Relaxed surfaces of YTe2Cu (P3m1)

Miller indices refer to the conventional cell with roughly a = 4.3 Å, c = 6.9 Å. A slab's termination, or an adsorbate's site, needn't be the most stable one. Unless it was free, the lattice is the bulk crystal's, which may come from another functional.

A (0001) slab (4 Cu, 8 Te and 4 Y atoms), relaxed in r2SCAN+rVV10 with the first 8 atoms held:
16
Lattice="4.3231 0 0 0 7.4879 0 0 0 29.0115" pbc="T T F"
Te 0 2.496 11.908
Te 2.162 6.24 11.908
Cu 0 2.496 14.506
Cu 2.162 6.24 14.506
Te 2.162 1.248 15.166
Te 0 4.992 15.166
Y 0 0 17.065
Y 2.162 3.744 17.065
Te 0 4.922 8.243
Te 2.162 1.284 8.324
Cu 2.162 6.253 8.352
Y 0 0.04 10.148
Y 2.162 3.72 10.187
Te 0 2.515 18.877
Te 2.162 6.237 19.051
Cu 0 0.061 19.707
